Relaxed surfaces of NbBO4 (I41/amd)

Miller indices refer to the conventional cell with roughly a = 6.2 Å, c = 5.5 Å. A slab's termination, or an adsorbate's site, needn't be the most stable one. Unless it was free, the lattice is the bulk crystal's, which may come from another functional.

A (101) slab (6 B, 6 Nb and 24 O atoms), relaxed in r2SCAN:
36
Lattice="5.1912 0 0 -1.4432 4.9866 0 0 0 26.0952" pbc="T T F"
O 1.462 0.852 7.414
B 2.51 0.065 7.756
O 3.774 3.016 7.87
O 3.833 0.457 8.035
O 1.058 3.671 8.035
Nb 0.083 1.889 8.459
Nb 2.809 3.741 9.38
O 0.378 0.266 9.762
O 1.723 2.057 9.762
O 4.371 2.567 10.107
O 1.297 4.878 10.431
B 1.574 0.768 10.485
O 3.001 3.597 11.491
B 4.17 2.718 11.555
O 1.415 0.887 11.929
O 4.002 1.457 12.26
O 0.144 3.231 12.26
Nb 1.586 4.661 12.501
Nb 0.438 1.621 13.594
O 1.881 3.051 13.835
O 3.214 4.825 13.835
O 2.053 0.408 14.166
B 3.046 3.564 14.54
O 4.215 2.685 14.605
B 1.894 0.527 15.61
O 0.728 1.404 15.664
O 2.845 3.715 15.988
O 3.09 1.029 16.333
O 0.301 4.225 16.333
Nb 4.406 2.541 16.715
Nb 1.942 4.393 17.636
O 4.826 0.839 18.06
O 0.967 2.611 18.06
O 3.442 3.266 18.225
B 0.958 1.231 18.339
O 2.006 0.444 18.682

A (112) slab (10 B, 10 Nb and 40 O atoms), relaxed in r2SCAN:
60
Lattice="5.1912 0 0 0 8.822 0 0 0 26.2781" pbc="T T F"
O 2.785 0.258 7.426
O 0.189 8.564 7.426
O 0.354 2.483 8.028
O 2.949 6.339 8.028
Nb 4.322 0.96 8.443
Nb 1.726 7.862 8.443
B 1.398 2.979 8.725
B 3.994 5.843 8.725
O 2.7 2.501 8.821
O 0.105 6.321 8.821
O 0.643 0.296 9.675
O 1.323 4.015 9.685
O 3.918 4.808 9.685
O 3.239 8.526 9.675
O 4.46 1.91 10.403
O 1.864 6.913 10.403
B 0.421 1.115 10.848
Nb 3.046 3.292 10.785
Nb 0.45 5.53 10.785
B 3.017 7.707 10.848
O 1.609 1.903 11.232
O 4.205 6.919 11.232
O 4.627 4.109 11.89
O 2.032 4.713 11.89
O 0.247 0.35 12.073
O 2.842 8.472 12.073
O 3.305 2.542 12.731
O 0.709 6.28 12.731
Nb 1.879 1.115 13.139
B 4.475 3.33 13.139
B 1.879 5.492 13.139
Nb 4.475 7.707 13.139
O 0.454 2.542 13.547
O 3.049 6.28 13.547
O 3.512 0.35 14.205
O 0.916 8.472 14.205
O 4.323 4.109 14.388
O 1.727 4.713 14.388
O 2.149 1.903 15.046
O 4.745 6.919 15.046
B 3.337 1.115 15.43
B 0.742 7.707 15.43
Nb 0.712 3.292 15.493
Nb 3.308 5.53 15.493
O 4.49 1.91 15.875
O 1.894 6.913 15.875
O 3.115 0.296 16.603
O 2.436 4.015 16.593
O 5.032 4.808 16.593
O 0.52 8.526 16.603
O 1.058 2.501 17.457
O 3.654 6.321 17.457
B 2.36 2.979 17.553
B 4.956 5.843 17.553
Nb 4.628 0.96 17.835
Nb 2.032 7.862 17.835
O 3.405 2.483 18.25
O 0.809 6.339 18.25
O 0.974 0.258 18.852
O 3.57 8.564 18.852
